Relaxed structures: amorphous B78H14C8 at 2.289 g/cm³

A learned potential made each cell by melting and quenching, and DFT then relaxed it at 0 K.

A cell of the glass, at a fixed density (B88C9H16), relaxed in r2SCAN+rVV10:
113
Lattice="9.206 0 0 0 9.206 0 0 0 9.206" pbc="T T T"
B 0.606 4.659 0.027
B 0.924 6.405 0.015
B 8.301 3.99 0.138
B 8.526 7.267 0.131
B 8.07 1.163 0.308
B 6.988 2.627 0.34
B 1.799 1.877 0.652
C 3.987 3.897 1.012
B 2.444 0.235 1.081
C 5.189 0.242 1.189
B 0.643 0.873 1.328
B 6.606 1.06 1.287
B 6.18 5.479 1.269
B 4.134 6.593 1.331
B 1.362 5.329 1.398
B 0.515 7.326 1.466
B 2.518 3.86 1.646
B 7.334 4.084 1.588
C 4.609 5.155 1.634
B 6.754 7.092 1.618
B 0.01 4.032 1.658
C 8.19 7.789 1.7
B 8.077 0.165 1.847
B 4.601 2.697 1.828
B 3.915 1.02 1.954
B 5.459 8.096 2.032
C 1.357 8.632 1.962
B 0.889 2.57 2.089
B 6.423 2.66 2.117
B 6.894 5.549 2.846
B 0.478 5.559 2.751
B 3.936 7.485 2.784
B 2.826 8.75 2.842
B 3.684 5.792 2.894
B 8.327 6.685 2.937
B 2.195 5.01 2.988
B 0.032 1.099 3.062
B 7.369 1.139 3.052
B 8.308 4.65 3.106
B 3.776 2.3 3.215
B 2.233 3.166 3.164
B 5.225 3.266 3.342
B 5.179 4.975 3.352
B 1.076 8.673 3.631
B 5.248 7.971 3.731
B 3.811 0.759 3.812
B 0.838 2.525 3.858
B 6.697 2.6 3.888
B 6.685 8.83 3.851
B 4.488 6.484 4.315
B 0.25 7.301 4.278
B 1.087 5.498 4.355
B 7.601 7.476 4.379
B 2.459 0.102 4.547
B 2.441 1.963 4.509
B 6.233 6.045 4.457
B 0.925 0.931 4.622
B 5.132 1.974 4.603
B 0 3.805 4.562
B 7.507 3.871 4.581
B 5.212 0.186 4.715
B 6.667 1.096 4.675
H 2.737 2.463 5.538
H 4.813 2.438 5.642
H 7.287 1.125 5.661
B 0.858 6.512 5.734
B 0.716 4.76 5.834
B 8.35 4.201 5.948
B 6.887 4.98 5.888
B 7.063 6.743 5.856
B 3.961 6.974 5.921
B 8.634 7.51 5.864
C 0.238 0.866 6.027
B 3.016 8.537 5.963
B 4.691 8.657 6.105
H 8.905 1.788 6.184
H 1.582 4.17 6.365
H 3.975 3.992 6.451
B 2.174 7.157 6.553
C 8.747 8.891 6.614
B 8.507 5.799 6.688
B 5.746 7.417 6.676
H 7.809 9.163 7.073
H 3.682 1.43 7.34
H 8.137 2.838 7.258
H 5.988 3.205 7.267
B 5.956 4.626 7.271
C 0.741 0.292 7.363
B 3.769 0.254 7.447
H 1.855 2.703 7.401
B 4.839 6.145 7.432
B 2.046 8.649 7.417
B 4.026 4.548 7.519
H 2.719 4.995 7.451
B 3.228 6.141 7.46
H 6.378 0.588 7.587
B 5.59 8.904 7.552
B 2.141 7.157 8.325
B 8.546 2.542 8.395
B 8.401 5.691 8.43
B 5.682 7.397 8.374
H 3.816 2.634 8.547
B 1.327 2.722 8.456
B 5.821 3.409 8.518
H 1.48 4.084 8.511
B 0.395 1.224 8.614
H 8.523 8.224 8.651
C 4.268 3.605 8.766
B 2.969 8.651 8.876
B 6.826 4.819 9.004
B 3.88 7.091 8.982
B 4.666 8.767 9
B 6.894 6.503 9.134

A cell of the glass, at a fixed density (B85C9H15), relaxed in r2SCAN+rVV10:
109
Lattice="9.1096 0 0 0 9.1096 0 0 0 9.1096" pbc="T T T"
B 5.491 6.188 0.013
B 0.383 2.934 0.057
B 3.522 8.871 0.124
C 6.958 5.516 0.172
B 0.492 7.789 0.155
B 5.308 7.974 0.19
B 5.087 4.25 0.312
B 8.512 1.459 0.414
C 6.676 3.96 0.368
H 2.386 3.508 0.464
H 4.591 1.994 0.655
B 2.191 7.939 0.728
B 2.284 0.76 0.765
C 1.425 3.679 0.965
B 3.896 1.168 1.114
B 1.287 5.217 1.103
B 7.067 0.922 1.231
C 6.198 8.717 1.224
B 4.33 5.61 1.294
B 2.737 6.281 1.296
B 7.522 6.105 1.543
B 8.664 7.416 1.478
B 6.325 3.384 1.775
B 4.747 8.817 1.764
B 0.042 5.866 2.046
B 7.086 7.724 2.065
B 8.49 1.029 2.15
B 2.682 1.633 2.224
B 4.521 4.116 2.189
B 4.098 7.064 2.162
B 1.571 3.025 2.409
B 7.026 1.958 2.538
B 2.322 7.595 2.46
B 1.677 5.983 2.769
B 0.592 7.345 2.815
B 8.451 8.533 2.782
B 4.111 0.953 2.852
B 3.248 3.186 2.965
B 7.936 5.182 3.05
B 0 2.323 3.101
B 4.988 5.696 3.085
B 6.607 6.324 3.068
B 7.405 3.615 3.22
H 1.247 0.226 3.318
B 5.773 4.1 3.266
B 2.489 0.415 3.426
B 3.741 8.278 3.357
B 0.144 5.924 3.793
B 7.126 7.902 3.845
B 6.033 1.33 3.996
B 4.718 2.522 3.989
B 2.027 3.865 3.953
B 7.605 2.191 4.123
C 1.537 5.302 4.244
B 8.899 7.571 4.293
B 7.67 6.289 4.516
C 4.389 5.774 4.582
B 1.291 0.481 4.659
B 0.049 1.707 4.729
B 6.331 3.253 4.701
C 6.17 8.94 4.668
B 3.228 2.858 4.781
H 3.756 4.94 4.829
B 2.766 1.244 5.033
B 3.748 7.081 5.038
B 4.65 8.562 4.977
H 5.255 5.646 5.24
H 0.594 2.812 5.326
B 1.751 6.251 5.458
B 0.899 8.037 5.551
H 3.647 3.483 5.718
H 8.76 5.284 5.895
B 8.174 1.128 6.031
B 6.962 9.007 6.063
B 3.867 0.492 6.219
C 6.649 3.924 6.152
B 7.462 5.438 6.173
B 2.003 0.245 6.262
H 4.46 1.693 6.299
B 0.103 2.362 6.426
B 2.455 7.315 6.417
B 4.175 7.802 6.528
B 8.616 8.529 6.547
H 5.708 4.056 6.708
B 7.502 2.788 6.971
B 7.122 7.298 6.999
C 6.66 1.101 7.055
B 0.031 5.102 7.13
B 0.812 0.932 7.185
B 1.781 5.814 7.247
B 5.117 1.317 7.319
B 2.96 8.627 7.423
H 2.36 2.86 7.501
H 2.509 4.884 7.452
B 9.001 3.533 7.615
B 5.475 7.311 7.628
B 1.252 2.499 7.708
H 4.995 6.049 7.844
B 4.573 8.882 7.876
H 4.781 2.242 7.966
B 7.779 5.965 7.972
B 8.524 7.603 7.997
B 8.922 0.109 8.342
B 0.41 6.211 8.312
B 7.373 1.191 8.402
H 4.257 3.873 8.655
B 7.749 3.017 8.763
B 1.039 1.219 8.9
B 1.85 6.504 8.96

A cell of the glass, at a fixed density (B88C9H16), relaxed in r2SCAN+rVV10:
113
Lattice="9.206 0 0 0 9.206 0 0 0 9.206" pbc="T T T"
B 2.304 2.506 0.047
B 4.828 3.811 0.02
B 2.85 6.298 0.045
B 1.325 1.07 0.094
C 8.121 6.182 0.073
B 3.074 8.053 0.218
B 5.292 2.113 0.25
B 5.321 6.498 0.391
B 6.567 3.374 0.468
C 1.589 5.351 0.479
B 0.569 2.684 0.581
B 6.663 9.048 0.748
B 3.786 2.715 0.89
B 0.248 6.228 0.905
B 1.819 8.921 0.917
H 8.609 8.158 0.973
C 7.833 0.733 1.136
B 5.595 4.921 1.052
B 6.879 6.331 1.071
B 6.725 1.908 1.386
B 3.873 7.044 1.388
B 0.469 7.857 1.395
C 3.98 4.253 1.463
B 2.868 5.367 1.615
B 5.751 7.519 1.747
C 0.067 3.408 1.927
H 5.967 8.756 1.883
B 7.66 3.334 2.02
B 0.739 4.934 1.958
B 3.134 8.527 2.004
B 5.035 1.758 2.226
B 8.685 0 2.312
B 6.731 4.972 2.312
B 1.367 8.772 2.532
B 3.959 3.151 2.619
B 0.436 6.573 2.691
B 3.942 0.59 2.808
B 6.919 6.706 2.772
B 5.045 4.535 2.888
B 3.282 6.489 2.938
B 6.609 2.094 3.11
B 0.797 2.577 3.107
B 1.903 5.401 3.163
B 2.613 2.541 3.367
B 0.559 0.856 3.457
B 6.856 3.751 3.49
B 8.22 7.564 3.472
B 5.367 7.227 3.603
B 1.883 7.358 3.554
B 5.274 2.941 3.651
B 8.214 0.116 3.921
B 6.132 5.635 3.878
B 4.467 5.787 3.937
B 1.716 3.808 3.962
C 7.106 1.162 4.238
H 0.503 3.427 4.206
B 1.809 9.064 4.243
B 3.119 1.074 4.315
H 7.6 3.829 4.392
B 0.195 6.747 4.638
H 7.673 1.87 4.852
H 6.706 5.453 4.882
H 9.162 5.607 4.891
B 5.352 8.19 5.048
B 0.386 0.2 5.127
B 2.76 2.747 5.056
B 8.364 8.098 5.149
B 4.671 2.77 5.197
B 1.843 7.437 5.242
B 6.165 0.525 5.327
B 4.404 0.421 5.358
B 3.625 5.574 5.364
B 2.238 1.116 5.797
H 8.244 3.311 5.789
B 3.771 3.973 5.939
B 6.908 8.305 5.911
C 3.003 6.818 6.103
H 5.865 5.959 6.181
B 0.506 7.821 6.154
B 1.545 2.705 6.37
B 5.781 7.113 6.408
B 0.521 1.259 6.475
B 5.204 1.53 6.452
B 4.126 7.899 6.483
B 8.937 2.821 6.601
B 5.257 3.364 6.61
H 6.357 3.82 6.641
H 0.639 5.117 6.812
B 3.707 0.555 7.008
H 2.519 6.506 7.035
B 6.73 0.568 7.106
H 8.265 6.309 7.202
B 0.795 4.039 7.272
H 4.474 5.346 7.331
B 8.255 1.373 7.458
B 6.88 7.831 7.54
B 2.093 1.431 7.622
B 2.427 3.414 7.687
B 4.104 4.123 7.686
C 0.367 7.898 7.783
B 0.371 0.326 7.979
C 8.198 7.07 7.992
B 5.274 7.359 8.002
B 5.11 1.076 8.126
B 4.153 8.653 8.249
B 8.728 2.974 8.332
B 4.222 5.688 8.527
B 5.924 8.86 8.537
H 7.46 3.519 8.663
B 1.385 3.973 8.903
H 8.007 5.173 8.893
B 1.361 7.513 9.022
B 8.791 1.33 9.179

A cell of the glass, at a fixed density (B87C9H15), relaxed in r2SCAN+rVV10:
111
Lattice="9.1722 0 0 0 9.1722 0 0 0 9.1722" pbc="T T T"
H 4.59 3.296 0.129
H 6.64 5.567 0.366
C 2.034 7.714 0.565
B 6.911 7.977 0.633
B 0.967 0.94 0.741
B 3.124 1.001 0.721
B 5.297 8.732 0.711
B 1.946 2.405 0.842
H 2.892 7.057 0.752
B 8.46 7.312 0.778
B 8.431 0.975 0.983
B 7.726 2.588 0.992
B 7.015 6.264 1.249
B 4.749 3.073 1.27
B 0.825 6.797 1.275
C 2.079 9.051 1.253
B 4.916 1.188 1.411
B 1.365 3.825 1.402
B 8.816 3.945 1.409
H 4.698 6.654 1.603
B 5.625 7.415 1.71
C 7.9 8.811 1.683
B 6.279 2.403 1.828
B 0.219 2.262 1.875
B 3.385 2.074 2.004
B 0.887 5.346 2.122
B 9.016 7.841 2.335
B 8.114 5.101 2.402
B 3.821 3.672 2.545
B 2.517 4.689 2.529
B 5.092 8.807 2.541
B 5.571 3.896 2.566
B 5.91 1.063 2.923
B 6.496 5.423 2.854
B 6.801 8.644 2.908
B 2.161 8.912 2.875
H 8.406 1.052 3.241
C 0.039 1.785 3.392
B 2.865 1.217 3.46
B 6.21 2.553 3.536
B 3.361 5.889 3.489
B 3.784 8.822 3.557
B 1.722 5.627 3.722
B 0.051 5.937 3.692
B 5.005 5.676 3.847
C 8.896 7.483 3.812
B 1.215 0.861 3.927
B 2.681 7.485 3.997
B 4.747 3.548 4.067
B 7.716 5.166 4.06
C 7.411 7.919 4.187
B 1.075 8.246 4.192
B 6.582 6.49 4.332
B 8.402 2.487 4.522
B 5.273 1.823 4.683
B 3.85 0.898 4.843
B 2.219 1.616 5.104
B 6.819 2.5 5.13
B 4.289 4.853 5.136
B 7.799 3.983 5.232
B 3.835 8.293 5.235
B 1.286 4.932 5.308
B 5.411 6.24 5.547
B 7.434 8.837 5.508
B 1.2 0.101 5.587
B 1.807 3.187 5.744
B 2.17 7.752 5.667
B 7.988 1.35 5.821
B 6.998 5.502 5.859
B 6.296 1.011 6.029
B 2.868 4.624 5.976
B 2.818 0.263 6.087
B 0.15 3.86 6.086
C 4.934 7.632 6.179
B 8.965 0.047 6.441
H 5.28 3.744 6.426
B 6.636 3.712 6.449
B 1.94 6.124 6.491
B 5.363 4.998 6.728
B 0.236 5.54 6.674
C 8.002 6.268 6.748
B 6.156 8.539 6.66
B 7.819 7.817 6.848
B 7.053 2.217 7.149
H 4.343 7.381 7.059
H 3.521 0.28 7.192
B 2.68 3.383 7.237
B 8.849 1.702 7.312
B 0.996 2.95 7.335
H 3.605 2.424 7.452
B 2.97 5.066 7.727
B 6.097 0.905 7.813
H 7.674 5.979 7.757
B 3.087 1.22 7.965
B 0.152 4.306 7.961
C 4.525 5.367 8.057
B 1.257 5.667 8.078
B 8.766 8.226 8.189
B 6.983 8.574 8.208
B 1.465 1.559 8.369
H 4.708 6.401 8.354
B 9.144 0.592 8.566
B 1.736 3.979 8.625
H 6.906 4.162 8.604
H 2.108 7.874 8.631
B 7.693 1.613 8.654
B 4.688 0.775 8.823
B 0.631 7.033 8.831
B 7.974 3.749 8.904
H 4.85 4.809 8.925
H 4.497 8.555 8.893

A cell of the glass, at a fixed density (B88C9H16), relaxed in r2SCAN+rVV10:
113
Lattice="9.206 0 0 0 9.206 0 0 0 9.206" pbc="T T T"
B 0.493 4.915 0.38
B 0.438 1.877 0.752
B 6.644 2.533 0.848
B 6.676 4.256 0.845
B 8.844 0.368 0.996
B 1.382 0.48 0.987
B 5.191 1.722 0.997
B 5.133 5.074 1.004
B 3.647 2.473 1.056
B 8.885 6.311 1.085
B 1.394 6.369 1.064
B 4.25 7.897 1.108
B 5.992 7.956 1.096
B 0.492 3.459 1.211
B 3.71 4.206 1.231
B 2.116 2.013 1.522
B 2.174 4.801 1.517
B 5.089 0.134 1.618
B 8.002 1.854 1.571
B 8.048 4.818 1.595
B 5.194 3.381 1.682
B 5.138 6.551 1.705
B 2.259 0.499 2.47
C 2.258 6.272 2.479
B 3.669 7.093 2.537
B 6.568 7.118 2.539
B 0.558 8.822 2.486
B 3.678 8.825 2.523
B 6.544 8.855 2.509
B 8.005 0.43 2.585
B 7.993 6.26 2.574
B 0.504 7.101 2.559
B 1.401 3.484 2.68
B 8.92 3.428 2.85
B 2.221 2.046 3.304
B 2.351 4.856 3.292
B 5.112 0.22 3.379
B 8.065 1.989 3.439
B 5.099 3.38 3.379
B 7.962 4.763 3.415
B 5.134 6.565 3.395
C 8.919 0.423 3.917
B 1.266 0.707 3.883
C 5.96 8.002 3.862
B 8.955 6.147 4.028
B 1.443 6.235 3.987
B 4.269 7.978 3.969
B 0.642 2.484 4.091
B 3.68 4.276 4.123
B 0.683 4.564 4.114
B 5.18 5.111 4.129
B 5.101 1.694 4.154
B 3.577 2.553 4.163
B 6.638 2.572 4.197
C 6.648 4.252 4.257
H 1.93 0.71 4.954
B 6.903 7.891 5.123
B 8.452 8.648 5.119
C 0.747 3.506 5.29
B 8.356 6.962 5.403
B 1.972 7.119 5.358
B 3.527 7.937 5.44
B 4.131 1.814 5.636
B 4.234 5.003 5.62
B 6.001 5.048 5.605
B 2.079 8.827 5.564
H 7.324 9.127 5.624
B 5.861 1.984 5.665
B 3.35 3.444 5.65
B 6.715 3.473 5.771
H 8.982 3.561 5.78
B 6.764 6.497 6.21
H 6.364 1.093 6.252
C 1.904 3.595 6.281
B 3.426 6.409 6.258
B 0.685 8.024 6.283
B 3.48 0.345 6.364
B 4.971 3.428 6.416
H 9.123 1.601 6.481
H 1.835 4.579 6.745
H 1.774 2.908 7.115
B 8.217 6.067 7.064
B 1.862 0.288 7.231
H 1.485 1.371 7.181
B 7.566 3.055 7.159
H 8.57 4.82 7.169
B 1.38 6.627 7.188
B 4.265 7.809 7.189
C 5.882 7.581 7.277
C 8.603 1.948 7.366
H 6.4 8.562 7.366
H 8.127 1.093 7.841
C 5.127 3.393 7.948
B 3.096 6.418 7.903
B 3.502 0.146 8.036
H 6.241 1.056 8.014
B 0.272 5.51 7.967
B 6.577 6.288 7.953
B 0.74 8.193 7.969
H 0.177 2.303 8.078
H 3.239 5.319 8.325
B 6.657 3.415 8.536
H 4.153 3.477 8.455
B 5.787 1.958 8.613
B 5.868 4.908 8.614
B 8.188 6.768 8.664
B 1.901 7.183 8.902
B 6.866 7.746 8.919
B 3.444 7.853 8.885
B 2.037 8.869 8.881
H 4.667 5.254 9.024
B 8.525 8.403 8.969
B 4.259 1.179 9.076
